Relaxed surfaces of Sr6Nb7O21 (R-3)

Miller indices refer to the conventional cell with roughly a = 15.1 Å, c = 7.0 Å. A slab's termination, or an adsorbate's site, needn't be the most stable one. Unless it was free, the lattice is the bulk crystal's, which may come from another functional.

A (13-41) slab (28 Nb, 84 O and 24 Sr atoms), relaxed in r2SCAN with the first 51 atoms held:
136
Lattice="9.835 0 0 1.6363 14.3823 0 0 0 28.7149" pbc="T T F"
O 1.633 0.905 12.007
Sr 6.582 0.892 12.05
Nb 1.644 5.403 12.315
O 2.52 12.631 12.312
O 7.301 12.654 12.333
Sr 6.592 9.929 12.504
O 1.689 9.852 12.587
Nb 0 0 12.756
O 0.818 7.191 12.756
O 5.736 7.191 12.756
O 9.782 4.53 12.925
Sr 4.879 4.453 13.008
O 4.17 1.728 13.179
O 8.951 1.751 13.2
Nb 9.827 8.98 13.196
Sr 4.89 13.491 13.461
O 9.839 13.477 13.505
Nb 8.215 3.537 13.67
O 8.97 10.701 13.743
O 4.115 10.768 13.668
Sr 3.305 8.025 13.944
O 8.197 8.004 13.88
O 7.351 5.314 14.106
O 2.463 5.392 14.127
Nb 8.207 12.517 14.111
O 6.556 2.615 14.357
Nb 6.541 7.095 14.604
O 2.45 14.219 14.588
O 7.397 14.298 14.609
Sr 1.608 11.586 14.771
O 6.552 11.608 14.835
Nb 4.897 1.692 15.045
O 10.633 8.844 15.047
O 5.779 8.91 14.972
O 4.91 6.134 15.21
Sr 9.858 6.121 15.253
O 4.161 3.478 15.515
O 8.942 3.501 15.536
Nb 4.921 10.632 15.518
Sr 8.233 0.776 15.707
O 3.33 0.699 15.79
Nb 3.277 5.229 15.959
O 4.095 12.42 15.959
O 9.013 12.42 15.959
O 3.224 9.76 16.128
Sr 8.156 9.683 16.211
O 2.393 6.981 16.403
O 7.447 6.958 16.382
Nb 3.269 14.209 16.399
O 1.644 4.324 16.708
Sr 6.53 4.338 16.664
O 2.861 10.624 7.305
O 1.306 5.175 7.718
O 5.356 3.586 8.393
Nb 1.517 11.102 8.387
O 10.965 12.952 8.525
Sr 4.871 1.125 8.637
O 9.704 1.274 8.697
Nb 9.72 5.601 8.735
O 9.94 9.879 8.732
O 5.425 12.92 8.821
Sr 4.759 10.15 8.958
O 9.092 7.376 9.06
Nb 8.322 0.209 9.206
O 8.28 4.438 9.22
Sr 3.274 4.664 9.197
O 3.85 7.573 9.254
O 2.739 1.929 9.537
O 8.104 13.674 9.498
O 7.185 1.846 9.624
Nb 8.267 9.157 9.616
Sr 3.335 13.915 9.737
O 7.273 10.862 9.85
Nb 6.475 3.705 9.882
O 2.511 10.828 9.986
O 6.568 8.251 10.16
Nb 6.576 12.687 10.317
O 0.801 5.519 10.425
Sr 1.651 8.234 10.398
O 5.777 5.522 10.453
Sr 9.814 2.788 10.786
Nb 4.897 7.29 10.794
O 4.984 2.866 10.916
O 4.198 0.113 10.976
O 8.912 0.069 10.979
O 4.96 11.725 11.185
Nb 3.273 1.904 11.405
O 8.996 9.016 11.368
O 4.164 9.077 11.47
O 3.296 6.336 11.616
O 2.442 3.666 11.728
Sr 8.059 6.313 11.687
O 7.428 3.675 11.795
Nb 3.288 10.869 11.898
Nb 1.615 8.738 16.808
O 5.719 1.577 16.886
Sr 6.722 13.286 16.926
O 0.84 1.548 17.025
O 1.616 13.26 17.057
O 10.57 10.532 17.234
Nb 9.847 3.355 17.321
O 5.748 10.661 17.324
O 9.775 7.887 17.506
O 8.944 5.13 17.749
O 4.171 5.151 17.738
O 8.126 2.409 17.806
Nb 9.841 12.312 17.897
Sr 3.315 2.396 18.067
O 9.073 14.13 18.22
Sr 3.212 11.346 18.259
Nb 8.1 7.029 18.415
O 4.028 13.939 18.449
O 8.181 11.417 18.487
O 2.335 8.761 18.725
Nb 6.618 1.522 18.827
O 7.464 8.793 18.789
Sr 1.543 5.795 18.935
O 5.864 3.352 19.095
O 0.558 3.289 19.178
O 6.644 5.929 19.187
Nb 6.387 10.813 19.221
Sr 9.745 0.524 19.325
O 4.898 0.613 19.342
O 10.881 12.087 19.447
Nb 4.76 5.06 19.523
Sr 9.911 9.49 19.791
Nb 5.396 13.501 19.793
O 9.276 6.776 19.88
O 4.711 9.894 19.933
Sr 8.231 4.104 20.041
O 3.394 4.004 20.071
O 3.815 6.731 20.155
O 7.758 1.633 20.3
Nb 3.39 8.583 20.304
O 6.312 12.068 20.68
O 2.05 9.019 21.402

A (10-11) slab (28 Nb, 84 O and 24 Sr atoms), relaxed in r2SCAN:
136
Lattice="8.9785 0 0 -1.7948 16.4575 0 0 0 27.6645" pbc="T T F"
O 5.847 2.383 7.106
O 0.78 3.621 8.329
Nb 5.353 3.609 8.308
O 6.94 12.246 8.279
O 7.394 8.011 8.367
O 1.991 16.31 8.39
O 3.509 4.008 8.533
O 4.302 11.827 8.471
Nb -0.188 12.035 8.513
Sr 6.306 0.352 8.589
Sr 0.92 8.401 8.751
Sr 5.697 9.776 8.783
O 1.093 13.344 8.843
Sr 2.138 1.607 8.892
O 6.439 5.069 8.867
O 8.712 1.04 9.102
Nb 1.757 4.96 9.101
O 3.32 9.203 9.071
Nb 5.296 13.22 9.136
O 3.739 14.374 9.414
O 0.095 6.043 9.513
O 0.207 10.652 9.695
O 6.378 14.842 9.723
O 2.735 6.615 9.766
Nb 7.218 6.775 9.761
Nb 1.839 15.068 9.759
O 5.583 2.527 9.858
O 5.401 7.458 10.287
O 0.022 15.703 10.305
Sr 8.136 3.29 10.372
Sr 2.704 11.443 10.379
Nb 3.563 8.204 10.686
Nb 7.136 16.427 10.667
O 1.83 4.255 10.865
O 5.42 12.559 10.887
O 8.069 8.143 10.976
O 2.671 16.4 10.989
O 7.109 0.623 11.212
O 1.732 8.874 11.226
Sr 4.493 4.954 11.354
Sr -0.91 13.222 11.443
O 0.942 1.598 11.484
O 4.534 9.829 11.468
O 7.124 5.629 11.564
O 1.817 13.881 11.55
Nb 5.407 1.557 11.745
Nb -0.003 9.772 11.747
O 3.648 2.437 12.03
O 7.224 10.652 11.995
Sr 0.899 6.501 12.122
Sr 4.459 14.771 12.131
O 0.877 11.427 12.431
O 7.188 15.365 12.448
Nb 1.812 3.076 12.495
O 6.29 3.165 12.489
O 3.637 7.128 12.46
Nb 5.401 11.3 12.509
Sr 6.214 8.007 12.848
Sr 0.826 16.256 12.866
O 0.04 3.976 12.957
O 3.633 12.18 12.975
Nb 1.849 12.915 13.35
Nb 7.23 4.679 13.354
O 5.279 0.7 13.486
O 2.698 4.654 13.474
O -0.108 8.967 13.496
O 6.314 12.852 13.504
O 5.374 5.456 13.84
O 0.015 13.743 13.825
O 1.905 2.041 14.179
O 8.053 6.348 14.16
O 5.497 10.232 14.169
O 2.691 14.546 14.191
Nb 3.54 6.284 14.315
Nb 7.138 14.52 14.31
O 1.756 7.02 14.689
O 5.349 15.223 14.708
Sr 4.563 2.943 14.798
Sr -0.825 11.192 14.816
O 7.18 3.834 15.217
O 4.512 7.772 15.234
Nb -0.012 7.9 15.155
O 1.752 12.071 15.205
O -0.901 16.034 15.175
Nb 3.577 16.123 15.17
Sr 0.93 4.429 15.534
Sr 4.49 12.698 15.543
O 3.535 0.305 15.635
O 7.144 8.547 15.669
Nb 1.777 1.185 15.92
Nb 5.392 9.427 15.918
O 3.572 5.319 16.114
O 7.244 13.571 16.1
O 6.242 1.144 16.181
Sr 6.299 5.977 16.222
O 0.855 9.37 16.197
Sr 0.896 14.245 16.311
O 3.657 10.325 16.439
O 0.075 2.119 16.453
O 2.718 2.8 16.675
O 6.299 11.056 16.688
O -0.031 6.64 16.778
O 3.559 14.944 16.8
Nb 7.232 2.772 16.997
Nb 1.826 10.995 16.979
Sr 2.685 7.756 17.285
Sr 6.232 15.909 17.293
O 5.367 3.496 17.359
O -0.012 11.742 17.378
O 1.6 0.214 17.806
Nb 3.55 4.131 17.905
O 7.989 4.357 17.941
Nb 7.149 12.424 17.903
O 2.654 12.584 17.898
O 5.182 8.547 17.969
O 5.294 13.157 18.151
O 1.65 4.825 18.25
Nb 0.093 5.98 18.529
O 7.45 1.702 18.563
O 2.069 9.996 18.593
Nb 3.632 14.239 18.563
Sr 5.046 1.135 18.772
O 4.296 5.855 18.822
O -1.05 14.131 18.797
Sr -0.308 9.423 18.881
Sr 4.469 10.798 18.913
Sr 0.877 2.39 19.075
O 1.88 15.191 19.131
Nb 5.577 7.164 19.151
O 1.087 7.372 19.193
O 3.398 2.889 19.274
O 6.973 11.188 19.298
O 4.609 15.578 19.336
O 7.428 6.953 19.385
Nb 0.036 15.591 19.356
O 1.337 0.359 20.559

A (11-20) slab (28 Nb, 84 O and 24 Sr atoms), relaxed in r2SCAN:
136
Lattice="8.9785 0 0 -3.5895 13.4345 0 0 0 30.4242" pbc="T T F"
O -1.029 4.069 7.501
O -0.71 10.154 7.558
Nb 1.163 10.49 8.098
O 7.422 0.952 8.54
O 1.575 3.721 8.558
O 5.587 7.824 8.599
Sr 6.063 3.008 8.75
O 4.573 4.958 8.804
O 2.585 11.594 8.756
Sr 0.95 1.381 8.926
Nb 0.003 4.6 8.868
Nb -1.439 11.396 8.904
Sr -0.979 8.042 8.997
O 5.476 12.182 9.246
O 1.578 9.024 9.3
O 3.82 2.066 9.376
O 7.238 5.744 9.517
Nb 5.379 6.332 9.686
Nb 3.706 13.003 9.737
O 0.876 6.232 9.771
Sr 4.431 9.637 9.823
O -0.898 12.898 9.987
O -0.452 3.422 10.305
O -1.967 10.126 10.293
O 3.633 7.072 10.499
O 5.494 0.135 10.633
Sr 2.939 4.264 10.572
Nb 3.731 1.007 10.87
Nb 1.774 7.672 10.879
O 8.22 0.723 11.133
O 6.272 7.576 11.241
Sr 1.033 11.163 11.164
O 1.814 1.797 11.298
O -0.039 8.342 11.448
O 3.654 11.6 11.359
O 5.344 4.987 11.465
Sr -0.996 5.694 11.997
O 2.612 9.132 12.023
Sr -2.673 12.443 12.047
O 4.466 2.347 12.126
Nb -0.015 2.359 12.052
Nb -1.816 9.083 12.111
O 1.751 6.519 12.5
O 7.177 3.021 12.624
O 5.361 9.794 12.575
O -0.085 13.258 12.602
O 0.912 3.906 12.871
O -0.832 10.623 12.934
Sr 4.465 7.141 13.016
Sr 6.306 0.551 13.081
Nb 5.424 3.847 13.066
Nb 3.634 10.579 13.078
O 0.219 1.229 13.611
O 3.602 4.594 13.582
O 1.828 11.394 13.581
O -1.634 7.982 13.705
O 6.27 5.393 14.016
O 4.472 12.127 13.993
Sr 2.726 1.95 14.138
Nb 1.758 5.249 14.086
Sr 0.897 8.614 14.152
Nb -0.033 12.014 14.199
O 0.035 6.017 14.709
O 3.456 9.427 14.718
O -1.761 12.725 14.75
O 5.293 2.713 14.752
Nb 8.974 0.007 15.213
Nb -1.79 6.71 15.211
O 2.696 6.71 15.16
O 4.488 0.007 15.264
O 7.149 0.7 15.715
O 1.891 4.004 15.672
O 5.356 7.426 15.674
O 0.138 10.725 15.706
Nb 3.628 8.138 16.225
Nb 5.426 1.468 16.338
Sr 4.458 4.767 16.286
Sr 2.697 11.538 16.272
O 0.914 1.324 16.408
O -0.878 8.024 16.431
O 5.228 12.17 16.72
O 3.582 2.124 16.842
O 6.965 5.489 16.813
O 1.766 8.758 16.843
Sr 0.877 6.166 17.343
Nb -0.04 9.573 17.346
Nb 1.76 2.87 17.358
Sr -0.871 13.011 17.408
O 4.427 9.529 17.49
O 6.272 2.811 17.553
O 0.006 3.696 17.801
O 3.679 6.894 17.822
O -1.767 10.358 17.849
O 5.433 0.198 17.924
O 2.718 4.371 18.298
Nb 5.41 11.069 18.314
Sr 8.179 1.023 18.428
Nb 7.199 4.358 18.372
Sr 6.267 7.708 18.377
O 0.982 11.02 18.401
O 1.84 1.73 18.96
O 3.633 11.809 18.976
O 5.369 4.921 19.127
O -0.059 8.551 19.066
O -2.678 12.576 19.183
O -1.036 5.995 19.292
Sr 2.561 8.988 19.26
Nb 1.82 12.479 19.545
Nb 3.453 5.71 19.554
O 1.69 6.582 19.791
Sr 4.245 2.454 19.852
O -0.039 13.08 19.925
O 7.636 3.295 20.12
O 5.561 10.026 20.131
O 4.493 7.254 20.437
Sr -0.836 10.515 20.602
Nb 1.805 0.386 20.738
O 6.308 0.486 20.653
Nb -0.112 7.149 20.687
O -0.054 0.973 20.907
O 3.364 4.652 21.048
O 2.016 11.128 21.125
O -1.882 7.97 21.179
Sr 4.573 12.11 21.427
Sr 6.234 5.336 21.498
Nb 5.033 8.756 21.52
O 2.611 1.759 21.62
Nb 7.181 2.118 21.556
Sr 1.121 3.709 21.674
O 1.01 8.558 21.668
O -1.993 12.328 21.826
O 5.609 2.997 21.867
O -0.238 5.765 21.884
Nb 2.432 9.661 22.326
O 8.213 2.648 22.923
O 4.304 9.998 22.867

A (12-32) slab (28 Nb, 84 O and 24 Sr atoms), relaxed in r2SCAN with the first 50 atoms held:
136
Lattice="9.835 0 0 -3.2769 16.2275 0 0 0 26.6202" pbc="T T F"
Nb 1.62 0.331 11.338
O 0.008 8.387 11.311
Sr 4.894 8.432 11.305
O 0.893 2.179 11.603
O 5.674 2.162 11.578
O -1.689 12.154 11.718
Nb -0.013 3.955 11.755
Sr 3.243 12.06 11.781
O -0.818 5.795 11.958
O 4.099 5.795 11.958
Sr 1.679 15.758 12.136
Nb 8.211 7.635 12.161
O 6.611 15.663 12.198
O 2.525 9.428 12.339
O 7.306 9.411 12.313
Sr 3.305 3.157 12.612
O 8.191 3.202 12.605
Nb 6.578 11.258 12.578
O 0.865 13.158 12.743
O 5.72 13.073 12.796
O 6.556 6.773 12.942
Sr 1.612 6.833 12.973
Nb 4.914 14.921 12.961
O 2.484 0.475 13.162
O 7.372 0.483 13.243
Nb 6.558 2.317 13.378
O 4.92 10.431 13.378
O 5.744 4.152 13.512
O 0.797 4.16 13.593
Nb 4.925 5.941 13.794
Sr -1.608 14.029 13.782
O 3.284 14.09 13.814
O -0.861 7.705 14.012
O 4.119 7.789 13.959
O 4.926 1.432 14.15
Sr -0.023 1.477 14.144
Nb 3.261 9.604 14.177
O 7.315 11.434 14.416
O 2.534 11.451 14.442
Sr 8.16 5.105 14.619
O 3.228 5.199 14.557
Nb 1.628 13.228 14.594
O 0.822 15.067 14.797
O 5.74 15.067 14.797
Nb 3.294 0.68 15
O 1.693 8.708 15.037
Sr 6.597 8.803 14.975
O 2.388 2.456 15.152
O 7.442 2.473 15.177
Nb 1.661 4.303 15.417
O -0.438 2.323 7.459
O 8.059 8.102 7.793
Nb 9.433 0.461 8.032
O 3.753 1.643 8.172
O 7.575 5.418 8.19
Nb 8.092 3.575 8.313
O 6.492 11.693 8.253
Sr 1.63 11.727 8.415
O 5.066 15.192 8.408
O 2.102 5.35 8.543
Nb 6.646 7.258 8.585
Sr 0.089 15.445 8.658
O 0.719 9.322 8.82
O 6.48 2.891 8.911
O 5.721 9.042 8.891
Sr 1.797 2.926 8.954
Nb 5.023 10.881 8.986
O 3.966 12.699 9.037
Sr 0.089 6.789 9.051
O -0.653 12.658 9.096
O 4.952 6.342 9.328
Sr -1.57 10.166 9.338
Nb 3.392 14.593 9.334
O 5.711 0.095 9.435
O 0.895 0.324 9.357
Nb 4.879 1.932 9.637
O 3.235 10.154 9.685
O -0.697 3.882 9.848
Sr 6.714 13.573 9.903
O 4.02 3.764 10.016
Nb 3.225 5.623 10
O 1.638 13.775 10.157
O 7.362 7.336 10.35
O 2.456 7.456 10.374
Nb 1.623 9.275 10.513
O 3.334 1.065 10.663
O 5.602 11.148 10.8
O 0.937 11.15 10.786
Nb 0.015 12.896 10.934
Sr 6.407 4.753 11
O -0.875 14.708 11.015
O 1.699 4.802 11.121
O 3.979 14.595 11.203
O -0.06 12.492 15.34
Sr 5.039 12.451 15.347
O 5.831 6.261 15.549
O 0.803 6.148 15.561
O -1.664 16.037 15.611
Sr 3.454 16.191 15.669
Nb -0.02 7.935 15.807
O 4.275 9.855 15.925
O -0.137 3.547 16.007
O -0.911 9.72 16.02
Nb -1.596 11.637 16.281
O -2.422 13.456 16.396
O 2.31 13.378 16.532
O 8.22 7.074 16.618
O 9.062 0.882 16.688
Nb 6.688 15.343 16.744
O 4.063 0.653 16.906
Sr 3.062 6.968 17.021
Sr 1.624 10.568 16.984
Nb 8.259 2.673 17.127
O 6.631 10.838 17.194
O 2.077 4.51 17.269
O 7.426 4.535 17.338
Nb 6.361 6.196 17.428
Sr -0.069 14.297 17.372
O 4.93 14.552 17.487
O 0.684 8.073 17.641
O 5.976 8.265 17.619
Nb 4.84 9.907 17.742
O 6.641 1.624 17.875
O -0.494 11.657 17.854
Sr 1.792 1.972 18.047
Sr -0.105 5.417 18.02
O 3.993 11.798 18.012
Nb 3.429 13.634 18.099
O -2.039 15.67 18.179
O 4.833 5.842 18.263
Sr -1.586 9.119 18.323
O 3.351 9.105 18.408
Nb 5.072 0.783 18.513
O -0.441 2.967 18.56
O 2.147 15.098 18.729
O 3.833 1.576 19.519

A (40-41) slab (28 Nb, 84 O and 24 Sr atoms), relaxed in r2SCAN with the first 51 atoms held:
136
Lattice="12.6959 0 0 3.8061 12.1119 0 0 0 26.9608" pbc="T T F"
Nb 12.706 10.65 11.298
Sr 8.89 5.201 11.436
O 4.497 11.241 11.446
O 2.517 5.276 11.518
O 10.777 11.217 11.494
Nb 8.871 11.863 11.693
O 9.449 0.374 11.871
Sr 5.069 6.339 11.897
O 11.46 6.397 11.907
O 3.166 0.28 11.952
Nb 1.271 0.933 12.12
O 12.072 1.585 12.287
O 7.584 7.581 12.332
Sr 13.975 7.638 12.342
O 5.788 1.492 12.368
Nb 10.173 2.115 12.546
O 8.266 2.761 12.745
O 3.831 8.701 12.721
O 1.851 2.737 12.793
Sr 10.154 8.776 12.803
Nb 6.338 3.327 12.941
O 10.809 3.936 13.143
O 12.641 9.943 13.155
Sr 6.296 9.997 13.169
O 4.46 3.946 13.261
Nb 2.544 4.509 13.368
O 6.983 5.126 13.593
O 13.331 5.126 13.593
O 8.886 11.182 13.593
Nb 11.422 5.742 13.817
O 9.507 6.305 13.924
O 1.325 0.308 14.03
Sr 7.67 0.254 14.017
O 3.158 6.315 14.042
Nb 7.629 6.924 14.244
Sr 3.813 1.475 14.383
O 5.7 7.49 14.441
O 12.116 7.514 14.392
O 10.136 1.55 14.464
Nb 3.794 8.136 14.639
Sr 12.688 2.613 14.843
O 8.178 8.759 14.817
O 6.383 2.67 14.854
O 14.591 8.666 14.898
Nb 12.696 9.318 15.066
O 10.801 9.971 15.233
O 2.507 3.855 15.278
Sr 8.898 3.912 15.288
O 4.517 9.878 15.315
Nb 8.902 10.5 15.493
O 11.45 4.975 15.667
O 9.508 12.031 7.135
O 0.514 0.618 7.841
O 2.675 6.905 7.918
O 3.088 1.417 7.988
Nb 4.954 1.234 8.09
O 9.593 1.776 8.303
O 11.553 8.119 8.338
O 6.003 2.787 8.449
Sr 4.973 7.786 8.404
Nb 1.202 2.202 8.468
O 12.094 2.939 8.731
Sr 13.945 8.783 8.706
O 7.406 9.17 8.678
O 1.903 4.098 8.83
Sr 10.178 10.145 8.829
Nb 10.166 3.429 8.862
O 8.288 4.157 9.033
O 3.834 9.943 8.984
O 4.537 5.336 9.232
Nb 6.395 4.601 9.271
Sr 6.062 11.271 9.273
Sr 11.289 0.251 9.413
O 10.805 5.3 9.446
Nb 2.565 5.804 9.413
O 12.621 11.137 9.408
O 5.174 0.351 9.749
O 6.92 6.487 9.745
O 13.368 6.496 9.839
Nb 11.431 7.1 9.883
Sr 7.763 1.494 10.108
O 1.312 1.62 10.245
O 9.53 7.707 10.281
Nb 7.638 8.302 10.341
O 3.233 7.597 10.365
O 10.123 2.892 10.696
O 5.704 8.824 10.74
O 12.107 8.781 10.845
Nb 3.776 9.462 10.892
Sr 12.76 4.115 11.037
O 14.591 10.03 10.99
O 6.382 4.045 11.066
O 8.266 10.042 11.126
Sr 4.985 5.021 15.741
O 6.999 11.129 15.736
O 13.269 11.137 15.683
Nb 5.105 11.735 15.909
O 5.689 0.211 16.083
O 7.625 6.158 16.118
Sr 13.916 6.153 16.069
O 12.074 0.216 16.235
Nb 10.17 0.775 16.316
O 1.891 1.473 16.36
O 8.256 1.45 16.449
O 3.71 7.396 16.504
Nb 6.299 2.01 16.812
O 4.411 2.604 16.907
O 10.727 2.581 16.996
O 12.79 8.788 17.043
Sr 6.233 8.819 17.212
Nb 2.48 3.23 17.318
O 13.255 3.703 17.347
Sr 15.333 9.911 17.305
O 6.993 3.795 17.481
O 8.935 9.909 17.525
Nb 11.302 4.451 17.604
Sr 11.498 11.146 17.653
O 3.045 5.05 17.778
O 5.204 11.267 17.797
Nb 7.538 5.647 17.927
O 9.445 4.86 17.995
O 5.647 6.22 18.101
O 9.994 0.113 18.186
Sr 3.793 0.277 18.154
O 12.113 6.122 18.239
Nb 3.783 6.91 18.361
O 6.53 1.13 18.498
Sr 12.789 1.376 18.458
O 14.526 7.565 18.743
Nb 12.646 7.843 18.7
Sr 8.824 2.33 18.784
O 8.055 7.411 18.813
O 4.347 8.599 18.81
O 2.413 2.168 18.858
Nb 9.341 8.787 18.955
O 11.203 9.09 19.379

A (10-10) slab (21 Nb, 63 O and 18 Sr atoms), relaxed in r2SCAN with the first 38 atoms held:
102
Lattice="6.9529 0 0 0 15.0242 0 0 0 28.1015" pbc="T T F"
O 3.505 3.222 11.716
Nb 0 10.71 11.727
Sr 3.447 10.691 11.717
O 1.13 12.359 12.037
O 1.175 4.748 12.084
O 5.74 6.401 12.375
Nb 2.318 13.956 12.376
Sr 5.765 13.957 12.397
O 3.493 0.542 12.573
O 3.53 8.048 12.707
Sr 1.188 2.111 13
Nb 4.635 2.13 12.989
O 1.175 9.734 13.023
O 5.794 3.756 13.283
O 5.794 11.268 13.283
O 3.46 12.802 13.543
Nb 0 5.383 13.577
Sr 3.447 5.401 13.566
O 1.105 14.488 13.859
O 1.142 6.97 13.993
O 5.848 1.111 14.191
Nb 2.318 8.58 14.19
Sr 5.823 8.579 14.169
O 3.46 2.764 14.482
O 3.505 10.178 14.529
Sr 1.188 11.846 14.849
Nb 4.635 11.827 14.839
O 1.13 4.29 14.85
O 5.765 5.888 15.13
O 5.848 13.377 15.119
Nb 0 0 15.452
O 3.476 7.512 15.452
O 1.105 1.647 15.784
O 1.188 9.136 15.773
Nb 2.318 3.198 16.064
Sr 5.765 3.179 16.054
O 5.823 10.734 16.053
O 3.448 4.847 16.374
O 6.101 6.173 6.927
Sr 3.883 5.878 8.001
O 6.1 12.193 8.061
O 3.514 13.736 8.135
Nb 0.199 6.534 8.339
O 1.002 8.254 8.261
O 1.266 0.445 8.513
Sr 5.95 9.883 8.733
O 5.794 2.102 8.84
O 1.456 5.252 8.805
O 3.992 8.139 9.041
Nb 2.554 9.41 9.015
O 3.65 10.945 9.016
O 3.65 3.777 9.113
Nb 4.78 12.923 9.148
Sr 1.334 13.057 9.133
Sr 3.571 1.115 9.25
Nb 0.076 1.093 9.726
O 5.877 6.429 9.672
O 5.768 14.469 9.753
O 1.157 10.371 10.031
O 1.179 2.666 10.291
Nb 2.403 4.23 10.459
Sr 5.804 4.007 10.574
O 5.683 11.744 10.652
O 3.426 5.895 10.821
O 3.425 13.271 10.824
Nb 4.594 7.458 11.116
O 1.107 14.985 11.213
O 5.757 9.105 11.317
O 5.872 1.643 11.544
O 3.492 12.192 16.496
Nb 4.627 6.444 16.748
Sr 1.144 6.453 16.653
O 1.134 13.843 16.68
O 5.811 8.061 16.88
O 5.807 0.533 16.955
Sr 3.432 9.666 17.091
O 3.522 2.313 17.27
Nb 6.932 9.654 17.274
O 1.165 3.938 17.584
O 1.099 11.256 17.616
O 5.782 5.445 18.038
Nb 2.305 12.979 17.968
Sr 5.792 13.144 17.954
O 3.367 6.984 18.157
O 3.469 14.453 18.331
O 1.24 8.672 18.52
Nb 4.708 1.13 18.7
O 5.759 2.847 18.747
O 5.745 10.131 18.953
Sr 3.468 4.111 19.084
Nb 0.196 4.335 19.171
O 3.3 11.524 19.322
O 1.08 13.239 19.399
Sr 1.244 0.842 19.539
O 5.869 0.074 19.633
O 1.412 5.917 19.661
Nb 2.355 7.712 19.694
O 3.469 1.779 19.91
Nb 4.202 10.036 20.112
Sr 0.936 10.942 20.194
O 0.985 3.218 20.344
O 2.577 9.207 20.977
